Relaxed point defects in Ga4TiO8 (C2/m)

Each is one defect in a periodic cell, named by the atoms that it adds and removes. Nearby atoms may have rearranged, and its site needn't be the most stable one. Unless it was free, the lattice is the bulk crystal's, which may come from another functional.

One interstitial N atom (Ga20NO40Ti5, charge +2, atomic moments summing to 0.8 μB), loosely relaxed in r2SCAN:
66
Lattice="-5.3417 0 7.8487 -6.1168 7.5577 0.0052 -6.1168 -7.5577 0.0052" pbc="T T T"
Ti -6.143 -4.504 0.026
Ti -6.215 4.67 0.078
N -4.059 2.212 0.486
O -7.216 -6.026 0.625
O -7.257 -3.028 0.638
O -7.276 3.009 0.636
O -7.284 6.065 0.631
O -7.317 0.024 0.699
O -4.967 1.772 1.398
O -5.273 -4.519 1.739
O -5.27 -1.471 1.741
O -11.384 0.004 1.743
O -5.266 4.536 1.738
Ga -8.097 -6.002 2.245
Ga -8.081 -2.983 2.283
Ga -8.117 3.041 2.291
Ga -8.126 6.076 2.286
Ga -8.141 0.016 2.366
O -3.001 0.043 2.4
O -9.111 -1.501 2.512
O -9.12 1.536 2.507
O -9.107 4.554 2.475
O -9.05 -4.487 2.637
Ga -4.884 -3.018 2.86
Ga -11.01 -1.489 2.882
Ga -11.02 1.522 2.877
Ga -4.822 -0.084 2.96
Ga -4.847 3.136 2.969
O -6.772 -2.977 3.631
O -12.921 -1.527 3.608
O -6.724 0.049 3.577
O -12.916 1.513 3.602
O -6.763 3.01 3.589
O -4.656 1.52 4.152
O -10.798 -2.967 4.301
O -4.642 -1.542 4.285
O -10.809 0.011 4.277
O -10.805 3.011 4.281
Ga -12.728 -0.036 4.944
Ga -12.73 3.059 4.933
Ga -12.702 -3.017 5.038
Ga -6.543 -1.52 5.04
Ga -6.566 1.504 4.999
O -8.477 -4.513 5.447
O -14.624 -0.006 5.371
O -8.458 1.474 5.413
O -8.442 -1.491 5.459
Ga -9.454 2.983 5.542
O -8.478 4.504 5.467
Ga -9.477 -6.032 5.553
Ga -9.46 -2.997 5.615
Ga -9.505 -0.008 5.632
Ga -9.467 6.026 5.655
O -12.27 -4.545 6.116
O -6.126 -0.001 6.113
O -12.431 1.523 6.076
O -12.375 -1.492 6.159
O -12.226 4.477 6.156
O -10.3 -6.028 7.217
O -10.336 -2.979 7.247
O -10.466 0.028 7.217
O -10.241 2.825 7.314
O -10.332 6.038 7.287
Ti -11.828 1.439 7.747
Ti -11.378 -7.468 7.842
Ti -11.431 -1.532 7.836

One interstitial Li atom (Ga20LiO40Ti5, charge +1), relaxed in r2SCAN:
66
Lattice="-5.3417 0 7.8487 -6.1168 7.5577 0.0052 -6.1168 -7.5577 0.0052" pbc="T T T"
Ti -6.076 1.515 0.004
Ti -6.246 4.545 0.007
Li -9.632 -2.98 0.216
O -7.238 -6.069 0.612
O -7.371 -3.026 0.586
O -7.234 0.028 0.61
O -7.252 3.026 0.626
O -7.256 6.047 0.624
O -5.321 -4.521 1.737
O -5.324 -1.528 1.737
O -11.382 -0.01 1.734
O -5.262 1.52 1.727
O -5.187 4.535 1.677
Ga -8.099 -6.052 2.249
Ga -8.098 0.004 2.245
Ga -8.014 -3.025 2.335
Ga -8.103 3.013 2.27
Ga -8.101 6.055 2.269
O -9.087 -4.516 2.377
O -9.089 -1.534 2.356
O -2.998 0 2.429
O -9.114 1.509 2.432
O -9.094 4.534 2.463
Ga -4.866 -3.024 2.856
Ga -10.992 -1.522 2.864
Ga -4.896 -0.001 2.852
Ga -11.012 1.512 2.856
Ga -4.874 3.033 2.859
O -12.911 -1.525 3.611
O -6.8 0.003 3.603
O -12.916 1.508 3.611
O -6.793 3.036 3.604
O -6.76 -3.024 3.653
O -10.778 -3.022 4.242
O -4.663 -1.511 4.231
O -10.781 -0.009 4.238
O -4.666 1.521 4.235
O -10.778 3.023 4.238
Ga -12.697 -3.022 4.995
Ga -6.574 -1.499 4.995
Ga -12.688 0.003 4.996
Ga -6.571 1.509 4.99
Ga -12.691 3.011 5
O -8.475 -4.528 5.403
O -8.476 -1.517 5.394
O -14.589 0.008 5.417
O -8.472 1.508 5.409
Ga -9.482 -6.039 5.589
Ga -9.491 -3.023 5.612
Ga -9.479 -0.003 5.585
Ga -9.498 3.01 5.583
O -8.469 4.537 5.552
Ga -9.499 6.064 5.579
O -12.305 -4.536 6.121
O -12.306 -1.509 6.123
O -6.144 -0.012 6.114
O -12.258 1.523 6.12
O -12.305 4.535 6.126
O -10.325 -6.034 7.238
O -10.35 -3.02 7.249
O -10.319 -0.011 7.236
O -10.271 3.069 7.268
O -10.268 6.002 7.268
Ti -11.483 -4.527 7.846
Ti -11.467 -1.49 7.841
Ti -17.534 0.023 7.857

One interstitial Li atom (Ga20LiO40Ti5, charge -1), loosely relaxed in r2SCAN:
66
Lattice="-5.3417 0 7.8487 -6.1168 7.5577 0.0052 -6.1168 -7.5577 0.0052" pbc="T T T"
Ti -6.111 -7.473 0.03
Ti -6.106 -1.607 0.034
Ti -6.093 1.442 0.02
Ti -6.088 4.612 0.015
O -7.259 0.001 0.646
O -7.209 3.011 0.623
O -7.273 6.041 0.644
O -7.255 -5.986 0.753
O -7.247 -3.081 0.753
O -5.092 -4.535 1.736
O -5.245 -1.528 1.764
O -11.373 0.014 1.771
O -5.225 1.497 1.754
O -5.235 4.548 1.757
Ga -8.052 3.021 2.232
Ga -8.263 -6.145 2.26
Ga -8.263 -2.924 2.261
Ga -8.061 0.03 2.266
Ga -8.059 6.015 2.268
Li -6.719 -4.534 2.421
O -9.109 -4.534 2.508
O -9.161 -1.411 2.472
O -3.038 -0.101 2.485
O -9.047 1.524 2.521
O -9.042 4.519 2.525
Ga -4.798 -2.999 2.885
Ga -11.042 -1.491 2.889
Ga -4.923 -0.022 2.882
Ga -10.92 1.485 2.889
Ga -4.908 3.022 2.873
O -6.825 -3.057 3.566
O -12.897 -1.505 3.633
O -6.779 -0.009 3.623
O -12.94 1.553 3.569
O -6.772 3.021 3.613
O -10.778 -3.016 4.261
O -4.677 -1.531 4.28
O -10.794 0.017 4.285
O -4.662 1.501 4.255
O -10.802 3.024 4.283
Ga -12.688 -3.026 5.021
Ga -6.563 -1.505 5.023
Ga -12.675 -0.011 5.03
Ga -6.572 1.511 5.016
Ga -12.679 3.022 5.077
O -8.466 -1.505 5.329
O -14.575 -0.006 5.341
O -8.456 -4.536 5.389
O -8.477 1.52 5.394
O -8.474 4.525 5.399
Ga -9.449 -6.051 5.584
Ga -9.449 -3.02 5.586
Ga -9.46 -0.001 5.619
Ga -9.485 3.022 5.638
Ga -9.456 6.048 5.614
O -12.327 -4.536 6.13
O -6.223 0.011 6.144
O -12.309 1.493 6.132
O -12.318 4.55 6.135
O -12.331 -1.526 6.151
O -10.246 -6.059 7.206
O -10.241 -3.017 7.209
O -10.278 -0.006 7.24
O -10.282 6.057 7.234
O -10.328 3.026 7.256
Ti -11.405 -4.542 7.807

One interstitial Li atom (Ga20LiO40Ti5, atomic moments summing to 0.9 μB), loosely relaxed in r2SCAN:
66
Lattice="-5.3417 0 7.8487 -6.1168 7.5577 0.0052 -6.1168 -7.5577 0.0052" pbc="T T T"
Ti -6.112 -7.487 0.032
Ti -6.108 -1.585 0.033
Ti -6.092 1.484 0.019
Ti -6.091 4.565 0.016
O -7.23 0.012 0.639
O -7.22 3.018 0.634
O -7.237 6.03 0.638
O -7.235 -5.994 0.739
O -7.228 -3.071 0.738
O -5.091 -4.536 1.727
O -5.233 1.505 1.748
O -5.241 4.54 1.749
O -5.255 -1.524 1.758
O -11.377 0.01 1.764
Ga -8.255 -6.144 2.254
Ga -8.253 -2.925 2.253
Ga -8.053 0.026 2.265
Ga -8.063 3.022 2.255
Ga -8.051 6.018 2.266
Li -6.71 -4.535 2.426
O -9.101 -4.534 2.483
O -9.155 -1.415 2.458
O -3.035 -0.098 2.465
O -9.047 1.516 2.515
O -9.044 4.527 2.518
Ga -4.8 -2.996 2.885
Ga -11.037 -1.494 2.889
Ga -4.919 -0.019 2.883
Ga -10.919 1.482 2.89
Ga -4.9 3.023 2.88
O -6.828 -3.057 3.563
O -12.894 -1.504 3.635
O -6.777 -0.01 3.626
O -12.945 1.547 3.569
O -6.772 3.021 3.62
O -10.776 -3.013 4.257
O -4.68 -1.531 4.281
O -10.797 0.018 4.285
O -4.659 1.5 4.252
O -10.805 3.023 4.276
Ga -12.688 -3.024 5.019
Ga -6.566 -1.506 5.023
Ga -12.681 -0.008 5.03
Ga -6.572 1.51 5.013
Ga -12.688 3.022 5.072
O -8.467 -4.535 5.401
O -8.47 -1.502 5.352
O -14.582 -0.01 5.364
O -8.474 1.515 5.41
O -8.472 4.53 5.413
Ga -9.455 -6.054 5.585
Ga -9.456 -3.017 5.587
Ga -9.47 0.001 5.624
Ga -9.478 3.023 5.613
Ga -9.468 6.044 5.622
O -12.303 -4.536 6.131
O -12.313 1.5 6.139
O -12.318 4.544 6.14
O -12.324 -1.525 6.158
O -6.213 0.011 6.152
O -10.263 -6.074 7.216
O -10.265 -2.998 7.219
O -10.322 3.024 7.243
O -10.314 6.037 7.248
O -10.312 0.005 7.251
Ti -11.393 -4.542 7.802

One interstitial H atom (Ga20HO40Ti5, charge +1), loosely relaxed in r2SCAN:
66
Lattice="-5.3417 0 7.8487 -6.1168 7.5577 0.0052 -6.1168 -7.5577 0.0052" pbc="T T T"
Ti -6.154 -4.584 0.02
Ti -6.153 4.583 0.02
O -7.259 -6.051 0.627
O -7.224 -3.023 0.604
O -7.411 0.004 0.573
O -7.226 3.024 0.605
O -7.259 6.053 0.626
O -5.29 -4.529 1.732
O -5.316 -1.484 1.732
O -11.392 0 1.738
O -5.317 1.484 1.732
O -5.29 4.53 1.732
Ga -8.086 -3.028 2.242
Ga -8.087 3.029 2.243
Ga -8.098 -6.045 2.279
Ga -8.127 0 2.34
Ga -8.099 6.046 2.278
O -9.11 -4.535 2.425
O -9.108 -1.525 2.429
O -9.108 1.525 2.432
O -9.111 4.536 2.426
O -2.983 0.001 2.477
Ga -4.894 -3.023 2.858
Ga -11.002 -1.515 2.862
Ga -4.881 0 2.872
Ga -11.003 1.516 2.862
Ga -4.894 3.024 2.858
O -6.796 -3.019 3.607
O -12.91 -1.506 3.625
O -6.791 0.001 3.614
O -12.91 1.507 3.626
O -6.796 3.021 3.607
O -10.784 -3.021 4.249
O -4.66 -1.509 4.24
O -10.769 0.001 4.246
O -4.66 1.51 4.24
O -10.785 3.023 4.249
Ga -12.683 -3.016 5.005
Ga -6.573 -1.513 5
Ga -12.673 0 4.985
Ga -6.573 1.515 5
Ga -12.684 3.019 5.005
O -8.465 -4.548 5.405
O -8.471 -1.506 5.412
O -8.47 1.509 5.414
O -8.464 4.55 5.405
Ga -9.487 -6.046 5.599
Ga -9.454 -3.032 5.559
O -14.562 0.001 5.554
Ga -9.481 0.002 5.612
Ga -9.455 3.034 5.56
Ga -9.486 6.048 5.598
O -12.294 -4.528 6.127
O -12.284 -1.495 6.143
O -6.174 0.001 6.121
O -12.283 1.497 6.141
O -12.295 4.531 6.127
O -10.33 -6.048 7.246
O -10.285 -3.036 7.224
O -10.287 3.038 7.224
O -10.33 6.048 7.245
O -10.322 0.001 7.264
H -13.472 0 7.746
Ti -11.339 -1.611 7.81
Ti -11.343 1.61 7.811
Ti -17.562 -0.001 7.855

One interstitial H atom (Ga20HO40Ti5, charge -1), loosely relaxed in r2SCAN:
66
Lattice="-5.3417 0 7.8487 -6.1168 7.5577 0.0052 -6.1168 -7.5577 0.0052" pbc="T T T"
Ti -6.133 -7.544 0.015
Ti -6.061 -4.505 0.047
Ti -6.065 -1.548 0.049
Ti -6.129 1.49 0.015
Ti -6.214 4.531 0.021
O -7.234 -6.001 0.636
O -7.233 -0.042 0.637
O -7.078 -3.021 0.715
O -7.267 3.038 0.682
O -7.267 6.036 0.68
Ga -8.975 -3.021 1.247
O -5.157 -4.567 1.728
O -5.157 -1.474 1.729
O -5.165 4.537 1.718
O -11.417 0.006 1.762
O -5.3 1.512 1.757
Ga -8.062 -5.939 2.285
Ga -8.061 -0.101 2.287
Ga -8.131 3.005 2.319
Ga -8.133 6.069 2.315
O -9.142 -4.488 2.394
O -9.143 -1.552 2.391
O -2.941 0.074 2.486
O -9.058 1.443 2.492
O -9.116 4.537 2.489
Ga -4.949 -3.02 2.878
Ga -11.014 -1.494 2.898
Ga -4.846 0.02 2.886
Ga -10.964 1.498 2.89
Ga -4.896 3.012 2.894
O -12.908 -1.509 3.635
O -6.769 0.002 3.625
O -12.886 1.516 3.629
O -6.79 3.025 3.633
O -6.679 -3.022 3.696
O -10.81 -3.02 4.264
O -4.623 -1.451 4.273
O -10.778 -0.007 4.282
O -4.66 1.524 4.28
O -10.74 2.969 4.278
Ga -6.565 -1.541 4.945
Ga -12.687 -3.019 5.035
Ga -12.684 0.006 5.033
Ga -6.566 1.511 5.032
Ga -12.679 3.057 4.953
O -8.493 4.536 5.342
O -8.468 -4.544 5.403
O -8.469 -1.498 5.403
Ga -9.453 -3.021 5.537
O -14.576 -0.006 5.462
O -8.46 1.52 5.458
Ga -9.462 -6.051 5.623
Ga -9.465 0.007 5.621
Ga -9.482 3.025 5.639
Ga -9.481 6.048 5.639
O -6.22 -0.017 6.144
O -12.336 1.533 6.149
O -12.304 -4.528 6.163
O -12.303 -1.511 6.162
O -12.329 4.539 6.191
O -10.318 -6.075 7.248
O -10.272 -3.022 7.207
O -10.317 0.034 7.248
O -10.38 3.006 7.248
O -10.379 6.068 7.248
H -14.664 -3.024 7.615

One interstitial H atom (Ga20HO40Ti5, atomic moments summing to 0.9 μB), loosely relaxed in r2SCAN:
66
Lattice="-5.3417 0 7.8487 -6.1168 7.5577 0.0052 -6.1168 -7.5577 0.0052" pbc="T T T"
Ti -6.114 -7.491 0.025
Ti -6.202 -4.468 0.028
Ti -6.203 -1.572 0.028
Ti -6.114 1.451 0.027
O -7.646 -3.021 0.402
O -7.309 -6.096 0.623
O -7.308 0.054 0.625
O -7.185 3.094 0.702
O -7.186 5.98 0.701
Ga -8.979 -3.022 1.634
O -5.351 -4.523 1.749
O -5.35 -1.521 1.75
O -4.868 4.537 1.68
O -11.408 0.027 1.775
O -5.289 1.49 1.771
Ga -8.053 -6.044 2.295
Ga -8.056 -0.001 2.295
Ga -8.127 3.042 2.277
Ga -8.128 6.03 2.275
O -2.975 0 2.459
O -9.092 1.515 2.464
O -9.146 4.536 2.537
O -9.1 -4.592 2.552
O -9.103 -1.453 2.552
Ga -4.996 -3.022 2.886
Ga -11.006 -1.442 2.918
Ga -4.87 -0.021 2.868
Ga -10.986 1.536 2.874
Ga -4.885 2.96 2.916
O -12.9 -1.562 3.598
O -6.772 0.021 3.646
O -6.782 3.075 3.593
O -6.744 -3.02 3.717
O -12.888 1.495 3.653
O -10.738 -3.021 4.254
O -4.608 -1.491 4.254
O -10.781 0.008 4.296
O -4.663 1.508 4.291
O -10.725 3.006 4.259
Ga -12.559 -3.021 4.938
Ga -6.585 -1.549 4.96
Ga -12.676 0.041 5.04
Ga -6.56 1.476 5.032
Ga -12.702 3.068 4.965
O -14.58 0.025 5.43
O -8.464 1.49 5.422
O -8.447 -4.53 5.498
O -8.448 -1.512 5.498
Ga -9.474 -6.018 5.649
Ga -9.451 -3.021 5.617
Ga -9.476 -0.023 5.648
Ga -9.548 2.933 5.652
Ga -9.545 6.137 5.652
O -8.444 4.535 5.752
O -12.341 -4.535 6.092
O -12.341 -1.507 6.093
O -6.163 -0.057 6.14
O -12.28 1.575 6.146
O -12.2 4.538 6.183
H -14.138 -3.022 6.663
O -10.37 -3.021 7.209
O -10.35 -6.045 7.259
O -10.35 0.003 7.259
O -10.26 3 7.318
O -10.259 6.072 7.317
Ti -11.465 4.537 7.852

One interstitial P atom (Ga20O40PTi5, charge -3), loosely relaxed in r2SCAN:
66
Lattice="-5.3417 0 7.8487 -6.1168 7.5577 0.0052 -6.1168 -7.5577 0.0052" pbc="T T T"
Ti -6.057 -4.542 0.031
Ti -6.061 -1.499 0.031
Ti -0.159 -0.016 0.084
Ti -6.278 1.533 0.088
O -7.303 -5.932 0.657
O -7.098 -3.024 0.722
O -7.307 -0.111 0.658
O -7.254 2.987 0.722
O -7.252 6.088 0.724
O -5.255 -4.549 1.775
O -5.26 -1.494 1.776
O -11.346 0.053 1.757
O -5.236 1.46 1.754
O -5.323 4.534 1.8
O -9.2 4.536 2.117
Ga -8.083 -6.048 2.312
Ga -8.092 -3.023 2.262
Ga -8.082 0.001 2.315
Ga -8.113 3.082 2.359
Ga -8.112 5.988 2.359
O -9.094 -4.536 2.525
O -9.092 -1.511 2.532
O -2.963 -0.011 2.473
O -9.079 1.523 2.482
Ga -4.884 -3.02 2.917
Ga -10.996 -1.476 2.858
Ga -4.859 -0.015 2.923
Ga -10.977 1.53 2.927
Ga -4.878 2.988 2.856
O -6.802 -3.023 3.635
O -12.814 -1.417 3.574
O -6.771 -0.016 3.633
O -12.888 1.531 3.634
O -6.698 2.934 3.571
O -10.771 -3.021 4.255
O -4.655 -1.522 4.3
O -10.77 0.034 4.302
O -4.652 1.482 4.297
O -10.771 3.039 4.305
O -8.394 4.539 4.531
Ga -12.662 -3.021 4.962
Ga -12.695 -0.017 5.019
Ga -6.577 1.533 5.017
Ga -6.543 -1.494 5.069
Ga -12.657 3.011 5.071
O -14.61 -0.032 5.291
O -8.493 1.548 5.291
O -8.486 -4.542 5.405
O -8.488 -1.498 5.409
Ga -9.451 -6.09 5.647
Ga -9.471 -3.021 5.598
Ga -9.456 0.05 5.648
Ga -9.319 3.166 5.668
Ga -9.32 5.909 5.665
O -12.294 -4.496 6.128
O -12.295 -1.544 6.127
O -6.41 0.072 6.181
O -12.525 1.444 6.184
O -12.328 4.537 6.171
O -10.58 2.711 7.091
O -10.583 6.363 7.088
O -10.326 -5.995 7.25
O -10.282 -3.021 7.246
O -10.329 -0.047 7.252
P -8.786 4.539 7.41
Ti -11.217 4.537 7.799

One interstitial P atom (Ga20O40PTi5, charge -1), loosely relaxed in r2SCAN:
66
Lattice="-5.3417 0 7.8487 -6.1168 7.5577 0.0052 -6.1168 -7.5577 0.0052" pbc="T T T"
Ti -12.157 -0.002 0.014
Ti -6.099 4.545 0.01
O -8.239 -1.266 0.069
P -8.15 0.351 0.284
O -7.17 -6.088 0.628
O -7.221 3.061 0.642
O -7.185 6.074 0.635
O -7.18 -3.271 0.721
O -5.119 -4.541 1.711
O -5.459 -1.458 1.744
O -11.251 0.022 1.73
O -5.271 1.515 1.725
O -5.201 4.552 1.72
Ga -8.078 -6.025 2.215
Ga -8.069 6.094 2.244
Ga -8.102 -2.99 2.278
Ga -8.086 3.079 2.266
O -9.088 -4.531 2.447
O -2.99 0.025 2.387
O -9.097 4.606 2.402
Ga -8.157 0.105 2.498
O -9.048 -1.513 2.74
Ga -4.893 -2.977 2.824
Ga -10.951 -1.504 2.863
Ga -4.894 0.009 2.858
Ga -10.969 1.55 2.888
O -9.07 1.682 2.908
Ga -4.862 3.024 2.858
O -6.784 -3.006 3.627
O -12.862 -1.487 3.558
O -12.882 1.537 3.559
O -6.75 3.05 3.6
O -6.764 0.04 3.724
O -10.738 -3.06 4.237
O -4.63 -1.484 4.233
O -10.732 0.029 4.24
O -4.627 1.513 4.238
O -10.789 3.144 4.255
Ga -12.614 0.035 4.923
Ga -12.63 -3.035 4.953
Ga -6.564 -1.491 5.028
Ga -12.658 3.079 4.983
Ga -6.557 1.521 5.053
O -14.522 -0.004 5.326
O -8.437 -4.523 5.426
O -8.413 4.546 5.361
O -8.463 -1.495 5.528
Ga -9.449 3.039 5.535
Ga -9.424 -6.053 5.564
Ga -9.476 -3.014 5.621
O -8.454 1.509 5.592
Ga -9.427 6.048 5.589
Ga -9.504 -0.001 5.66
O -12.074 -1.503 5.949
O -12.102 1.566 5.983
O -12.254 -4.526 6.118
O -6.142 0.004 6.155
O -12.311 4.568 6.152
O -10.273 -6.079 7.196
O -10.333 -3.037 7.249
O -10.273 3.112 7.207
O -10.296 6.048 7.206
O -10.37 -0.014 7.304
Ti -11.357 -4.557 7.849
Ti -11.686 -1.58 7.821
Ti -11.305 1.541 7.78

One interstitial P atom (Ga20O40PTi5, charge +1), loosely relaxed in r2SCAN:
66
Lattice="-5.3417 0 7.8487 -6.1168 7.5577 0.0052 -6.1168 -7.5577 0.0052" pbc="T T T"
Ti -6.132 -4.522 0.009
Ti -6.15 1.451 0.055
P -4.008 4.19 0.286
O -7.301 -5.947 0.639
O -7.233 0.009 0.625
O -7.213 3.054 0.613
O -7.177 -2.983 0.654
O -7.293 6.063 0.651
O -5.053 4.382 1.608
O -5.263 -4.531 1.721
O -5.228 -1.501 1.715
O -11.43 -0.021 1.751
O -5.239 1.525 1.76
Ga -8.092 3.02 2.232
Ga -8.076 -6.06 2.3
Ga -8.08 -3.048 2.263
Ga -8.1 -0.006 2.259
Ga -8.117 6.04 2.294
O -9.112 -1.526 2.396
O -9.102 1.508 2.397
O -2.973 0.002 2.482
O -9.097 4.521 2.495
O -9.061 -4.56 2.648
Ga -4.887 -3.018 2.836
Ga -10.991 1.509 2.831
Ga -10.97 -1.458 2.928
Ga -4.876 -0.005 2.858
Ga -4.86 2.935 2.998
O -6.784 -3.011 3.597
O -12.868 -1.558 3.582
O -6.785 0.014 3.58
O -12.877 1.496 3.629
O -6.777 3.045 3.584
O -10.781 -3.024 4.211
O -4.675 -1.488 4.222
O -10.798 3.029 4.214
O -10.753 0.007 4.264
O -4.674 1.473 4.319
Ga -6.578 -1.469 4.948
Ga -12.697 3.01 4.949
Ga -12.708 -3.006 5.002
Ga -12.638 0.023 5.023
Ga -6.592 1.527 5.012
O -8.495 1.518 5.313
O -8.476 -1.532 5.352
O -14.536 0.028 5.401
O -8.51 4.556 5.434
O -8.44 -4.538 5.472
Ga -9.491 3.01 5.488
Ga -9.479 6.105 5.546
Ga -9.471 -3.037 5.568
Ga -9.442 -0.006 5.621
Ga -9.453 -6.049 5.651
O -12.218 4.536 6.034
O -12.336 -4.502 6.121
O -12.291 -1.5 6.12
O -6.368 0.022 6.146
O -12.204 1.564 6.135
O -10.416 6.369 7.097
O -10.368 -5.996 7.241
O -10.309 -3.014 7.205
O -10.302 -0.01 7.249
O -10.1 2.873 7.316
Ti -11.602 4.648 7.748
Ti -11.387 -1.54 7.835
Ti -5.409 0.061 7.832

One interstitial P atom (Ga20O40PTi5, charge +3), loosely relaxed in r2SCAN:
66
Lattice="-5.3417 0 7.8487 -6.1168 7.5577 0.0052 -6.1168 -7.5577 0.0052" pbc="T T T"
Ti -6.207 -4.594 0.033
Ti -0.089 0.037 0.026
Ti -5.56 1.504 0.101
O -7.263 -2.991 0.609
O -7.337 0.283 0.579
O -7.34 2.767 0.578
O -7.271 6.007 0.612
O -7.329 -6.05 0.668
O -5.341 -4.536 1.749
O -5.35 -1.447 1.729
O -5.357 4.466 1.731
O -11.46 -0.005 1.756
O -5.121 1.51 1.809
Ga -8.127 -6.047 2.349
Ga -8.107 -3.004 2.261
Ga -8.101 0.002 2.34
Ga -8.104 3.021 2.344
Ga -8.107 6.025 2.268
O -9.13 -1.495 2.383
O -9.131 1.51 2.435
O -9.131 4.518 2.397
O -9.095 -4.513 2.515
O -2.977 -0.023 2.515
Ga -4.909 -3.02 2.838
Ga -11.026 -1.52 2.843
Ga -11.022 1.509 2.864
Ga -4.857 -0.041 2.958
Ga -4.859 3.061 2.957
O -6.799 -2.997 3.604
O -12.917 -1.541 3.615
O -6.775 0.01 3.615
O -6.776 3.008 3.617
O -12.927 1.509 3.711
O -10.787 -2.996 4.267
O -4.671 -1.541 4.264
O -10.816 0.024 4.274
O -4.677 1.509 4.283
O -10.816 2.998 4.275
Ga -12.712 -0.056 4.937
Ga -12.711 3.075 4.933
Ga -12.688 -3.012 5.019
Ga -6.571 -1.528 5.011
Ga -6.574 1.51 5.019
O -8.465 -1.537 5.37
O -8.469 1.51 5.378
O -8.463 4.556 5.385
O -8.467 -4.554 5.466
O -14.583 0.012 5.483
Ga -9.439 -0.019 5.526
Ga -9.44 3.039 5.532
Ga -9.525 -6.049 5.637
Ga -9.468 -3.034 5.594
Ga -9.473 6.051 5.599
O -12.326 -4.516 6.142
O -6.216 -0.022 6.137
O -12.286 -1.464 6.153
O -12.298 4.484 6.151
O -12.437 1.514 6.355
O -10.439 -6.054 7.247
O -10.216 -0.024 7.231
O -10.225 3.038 7.231
O -10.318 -3.045 7.25
O -10.334 6.052 7.251
P -13.508 1.521 7.61
Ti -11.393 -1.656 7.818
Ti -11.413 4.655 7.823

One interstitial P atom (Ga20O40PTi5, charge +5), loosely relaxed in r2SCAN:
66
Lattice="-5.3417 0 7.8487 -6.1168 7.5577 0.0052 -6.1168 -7.5577 0.0052" pbc="T T T"
Ti -5.965 -1.439 0.083
Ti -12.065 -0.112 0.071
O -7.127 0.066 0.711
O -7.139 3.013 0.714
O -7.126 5.972 0.697
O -7.35 -5.754 0.88
O -7.346 -3.261 0.904
Ga -9.145 -2.885 1.327
Ga -2.99 1.404 1.363
O -4.881 1.566 1.667
O -4.908 4.48 1.673
O -5.472 -4.51 1.776
O -5.274 -1.54 1.798
O -11.428 0.04 1.805
P -7.107 -4.486 2.302
Ga -8.059 -0.011 2.317
Ga -8.121 3.018 2.306
Ga -8.047 6.06 2.312
O -8.802 -4.506 2.387
O -9.159 -1.439 2.42
O -3.014 -0.06 2.429
O -9.104 1.501 2.468
O -9.086 4.545 2.468
Ga -4.814 -2.991 2.953
Ga -11.006 -1.461 2.982
Ga -4.873 -0.044 2.971
Ga -10.959 1.492 2.951
Ga -4.926 3.024 3.017
O -6.822 -3.297 3.404
O -12.95 1.852 3.389
O -6.767 3.014 3.604
O -12.867 -1.533 3.673
O -6.747 0.011 3.66
O -10.749 3.024 4.248
O -10.776 -3.034 4.285
O -4.726 -1.532 4.33
O -10.86 0.025 4.336
O -4.651 1.52 4.275
Ga -12.703 -3.017 5.026
Ga -6.584 1.488 5.02
Ga -12.686 3.022 5.005
Ga -6.571 -1.4 5.132
Ga -12.682 -0.132 5.167
O -8.45 -1.497 5.365
O -14.559 -0.019 5.377
O -8.428 -4.532 5.48
O -8.451 1.503 5.455
O -8.451 4.529 5.456
Ga -9.405 -6.051 5.574
Ga -9.417 -3.019 5.584
Ga -9.461 0.004 5.596
Ga -9.455 3.017 5.579
Ga -9.449 6.034 5.599
O -12.327 -4.542 6.129
O -12.288 1.492 6.116
O -12.285 4.551 6.115
O -12.325 -1.592 6.293
O -6.183 0.057 6.274
O -10.301 -6.054 7.25
O -10.281 3.019 7.239
O -10.313 -3.03 7.255
O -10.244 -0.003 7.288
O -10.206 6.021 7.309
Ti -11.352 -4.557 7.645
Ti -11.49 1.526 7.805
Ti -11.505 4.486 7.807

One interstitial P atom (Ga20O40PTi5, charge -2, atomic moments summing to 0.7 μB), loosely relaxed in r2SCAN:
66
Lattice="-5.3417 0 7.8487 -6.1168 7.5577 0.0052 -6.1168 -7.5577 0.0052" pbc="T T T"
Ti -6.068 -4.544 0.027
Ti -6.088 -1.509 0.023
Ti -0.094 -0.009 0.056
Ti -6.268 1.513 0.068
O -7.276 -5.979 0.652
O -7.139 -3.051 0.707
O -7.316 -0.103 0.659
O -7.254 2.988 0.691
O -7.231 6.083 0.661
O -5.252 -4.55 1.766
O -5.285 -1.509 1.765
O -11.333 0.032 1.751
O -5.266 1.456 1.751
O -5.352 4.527 1.821
O -9.169 4.547 2.17
Ga -8.086 -6.048 2.299
Ga -8.094 -3.019 2.278
Ga -8.09 0.001 2.319
Ga -8.1 3.071 2.338
Ga -8.094 6.021 2.281
O -2.975 -0.007 2.445
O -9.103 -4.538 2.488
O -9.076 1.526 2.513
O -9.091 -1.51 2.576
Ga -4.883 -3.027 2.894
Ga -11 -1.487 2.879
Ga -4.874 -0.017 2.898
Ga -10.981 1.524 2.916
Ga -4.881 2.976 2.861
O -6.8 -3.022 3.64
O -12.847 -1.437 3.569
O -6.782 -0.012 3.646
O -12.89 1.526 3.622
O -6.71 2.943 3.58
O -10.771 -3.019 4.269
O -4.654 -1.521 4.268
O -10.776 0.029 4.304
O -4.653 1.495 4.281
O -10.779 3.036 4.299
O -8.409 4.489 4.637
Ga -12.65 -3.033 4.955
Ga -12.693 -0.015 5.011
Ga -6.582 1.528 5.021
Ga -6.551 -1.504 5.054
Ga -12.665 3.014 5.05
O -14.606 -0.015 5.287
O -8.481 -4.529 5.402
O -8.485 1.572 5.405
O -8.474 -1.482 5.452
Ga -9.33 5.93 5.543
Ga -9.457 -6.07 5.626
Ga -9.464 -3.006 5.607
Ga -9.466 0.059 5.655
Ga -9.383 3.183 5.671
O -12.337 -4.5 6.147
O -12.332 -1.55 6.125
O -6.294 0.048 6.159
O -12.486 1.458 6.171
O -12.283 4.531 6.159
O -10.482 2.701 7.141
O -10.462 6.284 7.134
O -10.319 -6.001 7.24
O -10.304 -3.025 7.242
O -10.359 -0.062 7.25
P -14.976 -2.798 7.515
Ti -11.266 4.514 7.831
